Relaxed structures from a DFT study of an O vacancy near the interface of SiO2 on the polar faces of 4H-SiC

They can include metastable forms and reference structures, such as a clean host or a free molecule. Learned potentials proposed many of the starting structures, and made any amorphous part.

A periodic cell (C91H8O62Si120), relaxed in r2SCAN:
281
Lattice="11.0972 0 0 -0.4268 11.089 0 -0.8096 0.6209 25.9901" pbc="T T T"
C 4.09 4.636 0.482
C 4.986 1.632 0.61
C 3.196 7.625 0.608
C 7.995 1.045 0.73
C 1.921 2.382 0.737
C 0.995 5.303 0.712
C 6.186 6.865 0.679
C 8.306 9.035 0.678
C 5.343 9.815 0.747
C 2.358 10.566 0.732
C 10.891 0.114 0.753
C 10.045 3.054 0.777
C 7.064 3.894 0.766
C 9.207 6.072 0.806
C 0.213 8.292 0.788
Si 3.666 2.894 1.201
Si 2.78 5.852 1.15
Si 6.631 2.179 1.34
Si 5.766 5.132 1.276
Si 7.878 7.328 1.335
Si 4.905 8.087 1.308
Si 1.926 8.823 1.322
Si 7.066 10.324 1.253
Si 4.075 11.046 1.333
Si 1.498 0.662 1.362
Si 0.638 3.579 1.368
Si 8.766 4.321 1.383
Si -0.199 6.589 1.422
Si 10.014 9.502 1.362
Si 9.669 1.366 1.485
C 3.649 2.897 3.139
C 2.774 5.843 3.108
C 1.497 0.669 3.244
C 6.62 2.154 3.226
C 0.645 3.609 3.248
C 5.752 5.114 3.179
C 7.898 7.323 3.22
C 4.902 8.075 3.196
C 1.93 8.808 3.214
C 10.024 9.522 3.245
C 7.059 10.313 3.176
C 4.064 11.037 3.218
C 9.628 1.388 3.319
C 8.76 4.357 3.254
C -0.199 6.573 3.276
Si 6.196 0.43 3.848
Si 3.213 1.179 3.839
Si 5.333 3.389 3.829
Si 2.367 4.124 3.804
Si 7.46 5.597 3.842
Si 4.471 6.343 3.807
Si 1.52 7.074 3.836
Si 6.613 8.573 3.823
Si 3.631 9.309 3.847
Si 0.237 1.895 3.908
Si 8.323 2.633 3.881
Si 10.47 4.844 3.88
Si 9.604 7.806 3.876
Si 0.643 10.027 3.866
Si 8.75 10.751 3.886
C 6.188 0.417 5.743
C 3.204 1.173 5.746
C 5.331 3.382 5.733
C 2.363 4.125 5.721
C 7.46 5.596 5.736
C 4.472 6.345 5.715
C 1.511 7.074 5.735
C 6.607 8.566 5.725
C 3.626 9.305 5.746
C 0.22 1.897 5.784
C 8.316 2.631 5.762
C 10.462 4.849 5.76
C 9.602 7.808 5.761
C 0.64 10.03 5.763
C 8.742 10.755 5.769
Si 1.5 0.668 6.395
Si 9.597 1.395 6.38
Si 6.603 2.138 6.37
Si 3.631 2.893 6.378
Si 0.658 3.628 6.373
Si 8.745 4.362 6.366
Si 5.746 5.112 6.352
Si 2.78 5.844 6.372
Si -0.199 6.579 6.364
Si 7.881 7.328 6.356
Si 4.901 8.068 6.362
Si 1.925 8.799 6.38
Si 10.028 9.532 6.392
Si 7.032 10.278 6.388
Si 4.054 11.026 6.382
C 8.743 4.358 8.245
C 5.738 5.113 8.238
C -0.201 6.583 8.242
C 7.873 7.334 8.234
C 1.492 0.671 8.287
C 9.589 1.392 8.254
C 6.593 2.128 8.256
C 3.625 2.886 8.28
C 0.656 3.628 8.254
C 2.771 5.842 8.274
C 4.898 8.065 8.26
C 1.919 8.798 8.274
C 10.023 9.536 8.278
C 7.026 10.281 8.282
C 4.046 11.021 8.282
Si 7.003 3.86 8.837
Si 9.173 6.115 8.826
Si 7.885 0.919 8.915
Si 4.893 1.652 8.938
Si 1.921 2.401 8.923
Si 10.05 3.108 8.85
Si 4.044 4.609 8.915
Si 1.063 5.347 8.909
Si 6.174 6.832 8.888
Si 3.199 7.567 8.914
Si 0.209 8.302 8.9
Si 8.307 9.047 8.903
Si 5.319 9.785 8.921
Si 2.342 10.524 8.915
Si -0.653 11.267 8.908
C 10.055 3.095 10.714
C 6.989 3.849 10.69
C 9.166 6.119 10.677
C 7.882 0.923 10.828
C 1.912 2.408 10.832
C 4.042 4.609 10.826
C 1.055 5.341 10.821
C 6.169 6.83 10.788
C 3.196 7.567 10.823
C 0.198 8.296 10.793
C 8.3 9.046 10.8
C 5.313 9.784 10.829
C 2.331 10.525 10.806
C -0.663 11.274 10.802
C 4.884 1.65 10.87
Si 8.736 4.355 11.111
Si 1.475 0.675 11.419
Si 5.774 5.093 11.397
Si -0.254 6.561 11.402
Si 7.885 7.299 11.394
Si 1.9 8.8 11.425
Si 10.017 9.543 11.404
Si 7.024 10.28 11.448
Si 9.59 1.425 11.46
Si 6.609 2.165 11.457
Si 3.604 2.901 11.506
Si 0.607 3.62 11.462
Si 2.767 5.843 11.459
Si 4.903 8.06 11.471
Si 4.024 10.998 11.487
C 8.737 4.338 12.836
C 1.472 0.676 13.279
C 5.812 5.08 13.281
C -0.287 6.532 13.305
C 7.899 7.27 13.292
C 1.876 8.795 13.301
C 10.014 9.557 13.275
C 7.018 10.278 13.34
C 9.58 1.449 13.442
C 6.616 2.177 13.392
C 0.56 3.621 13.419
C 2.779 5.856 13.365
C 4.913 8.054 13.419
C 4.015 10.979 13.414
C 3.579 2.919 13.473
Si 7.634 5.437 13.812
Si 8.353 2.877 13.894
Si 10.193 4.791 13.864
Si 4.547 6.296 13.934
Si 1.418 7.071 13.904
Si 9.594 7.813 13.857
Si 0.615 10.043 13.899
Si 8.726 10.774 13.947
Si 6.164 0.428 13.974
Si 3.156 1.146 13.978
Si 0.218 1.87 14.016
Si 5.343 3.412 13.976
Si 6.658 8.524 13.974
Si 2.239 4.194 14.053
Si 3.548 9.213 14.053
C 8.716 4.404 15.163
H 1.257 7.145 15.35
O 9.535 7.94 15.49
O 0.665 10.207 15.548
O 6.049 0.447 15.591
O 2.941 1.028 15.611
O 5.495 3.624 15.611
O 4.763 6.159 15.566
O 6.981 8.556 15.609
O 8.729 10.51 15.581
O 0.404 1.648 15.681
O 1.966 4.483 15.668
O 3.3 8.938 15.673
Si 8.48 8.996 16.146
Si 1.515 0.542 16.242
H 8.697 4.439 16.25
Si 5.153 4.911 16.536
Si 2.357 5.125 17.115
O 2.392 6.744 17.122
Si 3.037 8.239 17.135
Si 6.166 0.736 17.161
H 10.31 1.642 17.293
O 7.384 1.768 17.388
O 3.841 4.562 17.418
O 4.816 1.439 17.741
O 6.235 5.284 17.674
O 8.741 8.925 17.714
O 4.505 8.144 17.795
O 1.197 11.498 17.846
O 6.024 10.383 17.859
O 9.901 1.418 18.139
O 2.059 9.105 18.103
O 1.451 4.562 18.335
Si 8.496 2.103 18.512
O 8.661 3.724 18.605
Si 5.541 9.041 18.635
O 8.902 6.443 18.739
Si 8.364 7.962 18.954
Si 1.448 10.332 18.981
Si 4.488 2.212 19.134
O 6.751 8.056 19.053
O 2.921 2.576 19.284
Si 5.818 5.042 19.264
O 5.412 3.487 19.405
Si 8.634 5.05 19.541
Si 1.809 3.679 19.665
H 4.767 5.941 19.728
O 0.023 10.07 19.697
O 7.96 1.432 19.899
O 4.806 9.533 19.97
O 0.446 2.989 20.213
O 7.15 5.223 20.168
O 2.489 10.665 20.209
O 4.934 1.171 20.279
O 9.033 8.57 20.279
O 9.717 4.846 20.716
Si 4.06 10.766 20.676
Si 10.031 9.707 20.844
O 2.377 4.618 20.887
Si -0.596 3.564 21.335
Si 8.481 1.122 21.41
O 9.112 10.949 21.358
O 9.425 2.435 21.757
O 1.024 6.677 21.761
O -0.257 9.035 22.083
Si 1.607 5.218 22.189
O 4.659 10.696 22.187
O 0.362 4.19 22.518
Si 0.183 7.643 22.753
Si 5.807 11.612 22.94
O 9.952 6.809 23.202
O 2.52 5.475 23.506
O 5.344 1.625 23.736
O 1.149 7.915 24.034
O 8.841 4.462 24.093
O 4.168 3.711 24.201
O 3.949 8.182 24.249
O 6.332 10.749 24.204
O 2.736 1.563 24.32
O 9.772 2.029 24.315
O 5.096 6.005 24.283
O 6.68 8.291 24.261
O 2.405 10.105 24.302
O 8.817 10.337 24.344
O 0.061 11.308 24.305
Si 9.592 5.882 24.466
Si 3.702 5.176 24.583
Si 4.185 2.203 24.693
Si 2.454 8.556 24.746
Si 5.34 7.526 24.8
Si 7.378 9.69 24.808
Si 1.562 11.335 24.877
Si 9.689 11.632 24.881
Si 8.819 3.13 25.045
O 7.459 2.168 25.326
O -0.088 5.675 25.274
O 8.542 6.764 25.344
H 1.023 3.012 25.631
H 4.507 10.449 25.642
H 6.285 4.5 25.661
H -0.622 8.865 25.683

A periodic cell (C91H8O62Si120, charge +1, net moment 1 μB), relaxed in r2SCAN:
281
Lattice="11.0972 0 0 -0.4268 11.089 0 -0.8096 0.6209 25.9901" pbc="T T T"
C 4.085 4.638 0.48
C 4.981 1.635 0.606
C 3.192 7.628 0.603
C 10.887 0.117 0.749
C 7.992 1.049 0.724
C 1.916 2.386 0.733
C 0.987 5.303 0.703
C 6.182 6.867 0.675
C 8.303 9.039 0.674
C 5.338 9.818 0.743
C 2.354 10.569 0.727
C 10.039 3.055 0.773
C 7.058 3.896 0.762
C 9.204 6.072 0.797
C 0.21 8.295 0.784
Si 2.776 5.858 1.145
Si 3.661 2.899 1.196
Si 7.06 10.329 1.247
Si 6.622 2.182 1.336
Si 5.759 5.136 1.271
Si 7.872 7.336 1.331
Si 4.9 8.091 1.303
Si 1.924 8.828 1.317
Si 4.069 11.051 1.328
Si 1.493 0.665 1.357
Si 0.63 3.58 1.365
Si 8.759 4.322 1.378
Si -0.203 6.597 1.421
Si 10.008 9.507 1.357
Si 9.664 1.368 1.481
C 3.645 2.898 3.137
C 2.769 5.845 3.106
C 1.493 0.672 3.241
C 6.617 2.155 3.223
C 0.641 3.611 3.245
C 5.748 5.116 3.176
C 7.895 7.324 3.216
C 4.898 8.077 3.193
C 1.926 8.81 3.211
C 10.021 9.524 3.242
C 7.055 10.315 3.172
C 4.061 11.039 3.215
C 9.625 1.39 3.317
C 8.756 4.359 3.251
C -0.203 6.575 3.272
Si 6.19 0.433 3.846
Si 3.208 1.182 3.837
Si 5.328 3.391 3.826
Si 2.362 4.127 3.802
Si 7.455 5.599 3.84
Si 4.466 6.346 3.805
Si 1.517 7.078 3.835
Si 6.608 8.577 3.82
Si 3.626 9.313 3.845
Si 0.232 1.898 3.906
Si 8.318 2.636 3.879
Si 10.465 4.847 3.878
Si 9.598 7.811 3.875
Si 0.639 10.031 3.864
Si 8.745 10.755 3.884
C 6.185 0.418 5.742
C 3.201 1.174 5.744
C 5.327 3.383 5.73
C 2.359 4.126 5.72
C 7.456 5.598 5.734
C 4.468 6.346 5.713
C 1.508 7.076 5.734
C 6.604 8.567 5.723
C 3.622 9.306 5.744
C 0.217 1.898 5.783
C 8.312 2.633 5.76
C 10.458 4.851 5.758
C 9.599 7.809 5.759
C 0.637 10.031 5.762
C 8.738 10.756 5.768
Si 1.498 0.669 6.395
Si 9.594 1.396 6.38
Si 6.6 2.138 6.37
Si 3.628 2.892 6.377
Si 0.655 3.629 6.374
Si 8.742 4.362 6.365
Si 5.743 5.112 6.352
Si 2.777 5.844 6.372
Si -0.201 6.579 6.364
Si 7.878 7.328 6.356
Si 4.898 8.068 6.362
Si 1.922 8.799 6.38
Si 10.026 9.533 6.392
Si 7.029 10.279 6.388
Si 4.052 11.027 6.382
C 8.738 4.36 8.244
C 5.733 5.115 8.238
C -0.205 6.584 8.242
C 7.869 7.335 8.233
C 1.487 0.673 8.286
C 9.585 1.394 8.254
C 6.588 2.129 8.255
C 3.621 2.888 8.28
C 0.652 3.63 8.255
C 2.767 5.844 8.273
C 4.893 8.067 8.259
C 1.915 8.8 8.273
C 10.019 9.538 8.277
C 7.021 10.282 8.282
C 4.042 11.023 8.281
Si 6.999 3.859 8.839
Si 9.171 6.116 8.828
Si 7.882 0.919 8.918
Si 4.89 1.652 8.941
Si 1.918 2.401 8.927
Si 10.047 3.108 8.854
Si 4.041 4.609 8.918
Si 1.061 5.347 8.912
Si 6.171 6.833 8.89
Si 3.196 7.567 8.917
Si 0.207 8.302 8.903
Si 8.304 9.047 8.905
Si 5.316 9.785 8.924
Si 2.34 10.524 8.918
Si -0.655 11.267 8.911
C 10.051 3.096 10.717
C 6.983 3.851 10.69
C 9.162 6.122 10.677
C 7.878 0.924 10.829
C 1.907 2.411 10.833
C 4.038 4.611 10.826
C 1.051 5.343 10.822
C 6.165 6.832 10.788
C 3.192 7.569 10.824
C 0.193 8.297 10.793
C 8.295 9.047 10.8
C 5.308 9.786 10.83
C 2.326 10.527 10.807
C -0.668 11.277 10.802
C 4.879 1.652 10.871
Si 8.727 4.36 11.114
Si 1.469 0.679 11.424
Si 5.768 5.097 11.403
Si -0.26 6.564 11.409
Si 7.878 7.303 11.4
Si 1.894 8.803 11.431
Si 10.01 9.546 11.409
Si 9.584 1.428 11.469
Si 6.602 2.168 11.464
Si 3.598 2.904 11.514
Si 0.601 3.623 11.471
Si 2.761 5.846 11.466
Si 4.897 8.064 11.478
Si 7.017 10.283 11.454
Si 4.018 11.001 11.494
C 8.735 4.336 12.838
C 1.468 0.678 13.28
C 5.81 5.08 13.282
C -0.291 6.532 13.308
C 7.895 7.269 13.294
C 1.871 8.796 13.303
C 10.01 9.558 13.277
C 7.013 10.279 13.342
C 9.577 1.449 13.445
C 6.613 2.178 13.395
C 0.557 3.622 13.42
C 2.776 5.857 13.368
C 4.91 8.054 13.421
C 4.01 10.979 13.416
C 3.575 2.921 13.475
Si 7.629 5.438 13.818
Si 8.347 2.879 13.902
Si 10.188 4.793 13.871
Si 4.543 6.298 13.942
Si 1.413 7.074 13.912
Si 9.589 7.815 13.865
Si 0.61 10.046 13.906
Si 6.159 0.43 13.983
Si 3.152 1.148 13.985
Si 0.214 1.872 14.024
Si 5.339 3.414 13.984
Si 6.653 8.525 13.982
Si 8.721 10.775 13.954
Si 2.233 4.197 14.062
Si 3.543 9.214 14.062
C 8.71 4.407 15.167
H 1.25 7.148 15.357
O 9.53 7.942 15.493
O 6.044 0.447 15.595
O 2.936 1.028 15.614
O 5.494 3.628 15.614
O 4.764 6.16 15.57
O 6.978 8.557 15.611
O 0.659 10.211 15.55
O 8.726 10.511 15.585
O 0.403 1.652 15.683
O 1.956 4.487 15.671
O 3.293 8.936 15.675
Si 8.476 8.998 16.156
Si 1.511 0.544 16.251
H 8.688 4.442 16.254
Si 5.148 4.912 16.547
Si 2.348 5.126 17.122
O 2.385 6.744 17.121
Si 3.03 8.24 17.144
Si 6.164 0.738 17.169
H 10.322 1.662 17.318
O 7.388 1.766 17.383
O 3.832 4.561 17.417
O 4.816 1.449 17.741
O 6.229 5.284 17.681
O 8.738 8.928 17.72
O 4.501 8.146 17.796
O 6.019 10.384 17.863
O 1.192 11.5 17.852
O 2.051 9.108 18.104
O 9.9 1.42 18.151
O 1.443 4.559 18.338
Si 8.492 2.105 18.515
O 8.656 3.727 18.603
Si 5.537 9.041 18.64
O 8.899 6.446 18.739
Si 8.36 7.963 18.96
Si 1.441 10.333 18.987
Si 4.484 2.215 19.139
O 6.747 8.055 19.052
O 2.916 2.575 19.286
Si 5.815 5.044 19.275
O 5.404 3.491 19.415
Si 8.632 5.052 19.541
Si 1.804 3.676 19.669
H 4.764 5.947 19.735
O 0.013 10.074 19.698
O 7.95 1.435 19.899
O 4.801 9.531 19.974
O 0.442 2.985 20.219
O 7.15 5.224 20.174
O 2.482 10.663 20.213
O 4.931 1.168 20.279
O 9.026 8.572 20.286
O 9.717 4.848 20.715
Si 4.054 10.764 20.677
Si 10.023 9.712 20.845
O 2.372 4.618 20.889
Si -0.602 3.565 21.336
Si 8.474 1.126 21.408
O 9.104 10.953 21.363
O 9.415 2.44 21.76
O 1.021 6.681 21.759
O -0.261 9.043 22.085
Si 1.599 5.221 22.186
O 4.652 10.697 22.19
O 0.353 4.195 22.522
Si 0.179 7.649 22.746
Si 5.805 11.614 22.932
O 9.946 6.814 23.197
O 2.512 5.48 23.507
O 5.345 1.627 23.736
O 1.142 7.918 24.033
O 8.831 4.466 24.094
O 4.166 3.715 24.201
O 3.946 8.184 24.246
O 6.328 10.751 24.202
O 2.731 1.568 24.318
O 9.764 2.03 24.313
O 5.094 6.006 24.283
O 6.682 8.288 24.261
O 2.405 10.109 24.3
O 8.816 10.335 24.343
O 0.058 11.312 24.301
Si 9.587 5.885 24.454
Si 3.697 5.18 24.574
Si 4.182 2.205 24.684
Si 2.449 8.558 24.736
Si 5.336 7.528 24.792
Si 7.374 9.693 24.8
Si 1.559 11.339 24.868
Si 9.685 11.632 24.873
Si 8.813 3.131 25.038
O 7.453 2.169 25.326
O -0.096 5.683 25.274
O 8.546 6.77 25.346
H 1.018 3.016 25.627
H 4.503 10.452 25.637
H 6.279 4.501 25.658
H -0.624 8.865 25.679

A periodic cell (C91H8O62Si120, charge +1, net moment 1 μB), relaxed in r2SCAN:
281
Lattice="11.0972 0 0 -0.4268 11.089 0 -0.8096 0.6209 25.9901" pbc="T T T"
C 4.047 4.62 0.515
C 3.17 7.642 0.635
C 10.815 0.113 0.73
C 7.928 1.058 0.714
C 4.863 1.644 0.683
C 0.976 5.31 0.741
C 6.143 6.864 0.704
C 8.22 9.052 0.655
C 1.852 2.395 0.781
C 9.99 3.066 0.758
C 7.002 3.899 0.774
C 9.17 6.068 0.796
C 0.153 8.289 0.79
C 2.28 10.554 0.774
C 5.28 9.825 0.877
Si 2.759 5.85 1.202
Si 6.56 2.184 1.342
Si 3.579 2.909 1.286
Si 5.711 5.134 1.323
Si 7.842 7.332 1.338
Si 7.021 10.341 1.317
Si 1.411 0.677 1.393
Si 0.578 3.586 1.4
Si 8.712 4.322 1.382
Si -0.245 6.586 1.439
Si 4.872 8.071 1.39
Si 1.858 8.813 1.351
Si 9.944 9.505 1.358
Si 3.991 11.054 1.411
Si 9.605 1.378 1.483
C 2.734 5.844 3.138
C 6.566 2.147 3.226
C 3.588 2.903 3.193
C 5.709 5.109 3.207
C 7.858 7.322 3.222
C 4.858 8.07 3.246
C 1.883 8.799 3.232
C 9.973 9.525 3.242
C 7.019 10.312 3.212
C 1.439 0.664 3.263
C 9.574 1.393 3.318
C 0.591 3.614 3.268
C 8.715 4.356 3.253
C -0.245 6.574 3.285
C 4.002 11.039 3.266
Si 2.307 4.132 3.839
Si 4.428 6.337 3.832
Si 6.574 8.572 3.847
Si 6.149 0.427 3.871
Si 3.151 1.178 3.874
Si 0.18 1.898 3.914
Si 8.272 2.632 3.886
Si 5.289 3.384 3.851
Si 10.423 4.846 3.894
Si 7.421 5.592 3.855
Si 1.473 7.064 3.859
Si 9.563 7.806 3.882
Si 3.583 9.304 3.882
Si 0.593 10.022 3.88
Si 8.709 10.758 3.899
C 5.293 3.374 5.75
C 2.322 4.121 5.745
C 7.425 5.593 5.746
C 4.435 6.336 5.737
C 6.575 8.559 5.743
C 6.15 0.413 5.76
C 3.16 1.167 5.771
C 0.18 1.894 5.792
C 8.277 2.628 5.768
C 10.422 4.847 5.772
C 1.475 7.069 5.752
C 9.566 7.806 5.767
C 3.586 9.297 5.77
C 0.601 10.024 5.774
C 8.709 10.753 5.78
Si 1.459 0.664 6.406
Si 9.56 1.393 6.387
Si 6.568 2.134 6.381
Si 3.593 2.889 6.393
Si 0.619 3.626 6.384
Si 8.709 4.358 6.374
Si 5.713 5.105 6.364
Si 2.744 5.84 6.388
Si -0.235 6.576 6.373
Si 7.85 7.323 6.366
Si 4.868 8.061 6.376
Si 1.887 8.794 6.395
Si 9.992 9.528 6.4
Si 6.999 10.274 6.396
Si 4.016 11.021 6.396
C 5.714 5.109 8.25
C 7.85 7.33 8.243
C 1.463 0.669 8.299
C 9.562 1.391 8.262
C 6.568 2.125 8.266
C 3.599 2.885 8.295
C 0.629 3.627 8.265
C 8.717 4.356 8.254
C 2.746 5.841 8.287
C -0.227 6.581 8.252
C 4.873 8.062 8.273
C 1.892 8.797 8.288
C 9.997 9.534 8.287
C 7.001 10.278 8.29
C 4.02 11.02 8.294
Si 6.98 3.856 8.841
Si 9.15 6.112 8.831
Si 7.86 0.916 8.915
Si 4.87 1.651 8.941
Si 1.896 2.4 8.928
Si 10.025 3.106 8.854
Si 4.021 4.608 8.922
Si 1.04 5.346 8.912
Si 6.153 6.828 8.889
Si 3.175 7.565 8.919
Si 0.183 8.3 8.905
Si 8.283 9.044 8.905
Si 5.296 9.784 8.923
Si 2.317 10.523 8.92
Si -0.679 11.265 8.912
C 10.041 3.094 10.719
C 6.977 3.846 10.697
C 9.153 6.118 10.683
C 7.867 0.92 10.829
C 1.898 2.41 10.84
C 4.029 4.608 10.835
C 1.043 5.345 10.827
C 6.159 6.825 10.789
C 3.183 7.567 10.828
C 0.183 8.296 10.8
C 8.286 9.043 10.803
C 5.3 9.784 10.832
C 2.317 10.526 10.814
C -0.678 11.273 10.809
C 4.872 1.651 10.874
Si 8.724 4.354 11.108
Si 1.462 0.677 11.417
Si 5.763 5.089 11.393
Si -0.267 6.561 11.401
Si 7.874 7.297 11.391
Si 1.887 8.799 11.42
Si 10.001 9.542 11.402
Si 7.013 10.277 11.441
Si 9.575 1.424 11.451
Si 6.597 2.161 11.451
Si 3.593 2.898 11.503
Si 0.595 3.624 11.458
Si 2.757 5.844 11.46
Si 4.896 8.055 11.455
Si 4.013 11.002 11.479
C 8.733 4.338 12.835
C 1.466 0.68 13.284
C 5.811 5.072 13.281
C -0.29 6.534 13.309
C 7.896 7.267 13.294
C 1.874 8.797 13.302
C 10.006 9.556 13.279
C 7.018 10.274 13.338
C 9.569 1.45 13.432
C 6.615 2.17 13.395
C 0.561 3.633 13.419
C 2.781 5.858 13.379
C 4.92 8.048 13.395
C 4.015 10.986 13.416
C 3.58 2.914 13.479
Si 7.631 5.437 13.805
Si 8.351 2.877 13.886
Si 10.19 4.795 13.859
Si 4.558 6.297 13.924
Si 1.414 7.073 13.903
Si 9.591 7.81 13.855
Si 0.608 10.043 13.884
Si 8.724 10.778 13.941
Si 6.171 0.421 13.957
Si 3.151 1.146 13.984
Si 0.2 1.887 13.985
Si 5.347 3.405 13.968
Si 2.251 4.187 14.042
Si 6.656 8.519 13.959
Si 3.568 9.217 13.997
C 8.713 4.407 15.158
H 1.243 7.157 15.35
O 9.53 7.939 15.496
O 0.639 10.218 15.539
O 6.093 0.413 15.595
O 2.917 1.033 15.635
O 5.532 3.606 15.614
O 4.833 6.17 15.566
O 6.971 8.553 15.606
O 3.409 8.946 15.623
O 8.719 10.516 15.589
O 0.359 1.691 15.652
O 2.047 4.446 15.679
Si 8.469 8.995 16.127
Si 1.445 0.583 16.175
H 8.697 4.453 16.242
Si 5.244 4.917 16.515
Si 3.113 8.234 17.04
Si 6.289 0.607 17.149
Si 2.472 5.143 17.073
O 2.464 6.754 17.059
O 7.61 1.577 17.358
O 3.953 4.607 17.442
O 6.351 5.242 17.66
O 8.724 8.933 17.714
O 1.407 0.466 17.815
O 4.522 8.138 17.823
O 5.017 1.318 17.856
O 2.084 9.156 17.888
O 6.167 10.28 17.868
O 1.611 4.627 18.346
H -0.271 1.336 18.52
O 8.785 3.72 18.479
Si 8.412 2.176 18.57
O 8.989 6.409 18.597
Si 5.59 8.984 18.659
Si 1.424 10.295 18.785
O 9.935 1.367 18.932
Si 8.383 7.892 18.891
O 6.776 7.963 19.077
Si 4.701 2.126 19.229
Si 5.98 4.948 19.245
O 3.182 2.654 19.281
O 5.731 3.345 19.378
Si 8.787 5.052 19.45
O 0.052 9.843 19.505
Si 2.102 3.783 19.64
H 4.892 5.755 19.779
O 7.941 1.595 20.034
O 4.865 9.543 19.985
O 2.452 10.704 19.965
O 0.759 3.03 20.148
O 7.331 5.177 20.126
O 9.084 8.382 20.258
O 4.953 1.088 20.447
Si 9.403 1.185 20.614
O 9.917 4.809 20.571
Si 3.937 10.686 20.616
Si -0.945 9.481 20.709
O 2.606 4.723 20.887
O 9.311 10.826 21.111
Si -0.284 3.637 21.235
O 9.926 2.329 21.582
O 1.169 6.739 21.764
O -0.164 8.995 22.012
Si 1.796 5.302 22.179
O 3.918 10.336 22.186
O 0.56 4.255 22.459
Si 0.28 7.648 22.767
O 10.067 6.802 23.211
O 2.585 5.554 23.552
Si 4.32 10.764 23.66
O 4.742 1.239 23.941
O 8.916 4.452 24.046
O 1.238 8.124 23.99
O 4.14 3.667 24.206
O 5.816 10.445 24.161
O 8.477 10.525 24.239
O 9.791 2.038 24.279
O 5.056 6.008 24.307
O 6.709 8.2 24.266
O 4.019 8.321 24.263
O -0.058 11.073 24.342
O 2.34 1.718 24.448
O 2.667 10.295 24.401
Si 9.639 5.873 24.478
Si 3.702 5.145 24.663
Si 3.857 2.235 24.843
Si 2.513 8.601 24.835
Si 7.161 9.709 24.789
Si 5.357 7.498 24.85
Si 9.564 11.618 24.863
Si 8.803 3.123 25.023
Si 1.404 11.37 24.966
O 7.437 2.132 25.281
O -0.037 5.712 25.281
O 8.563 6.731 25.333
H 0.959 3.05 25.68
H 6.235 4.505 25.67
H -0.671 8.853 25.685
H 4.482 10.449 25.791
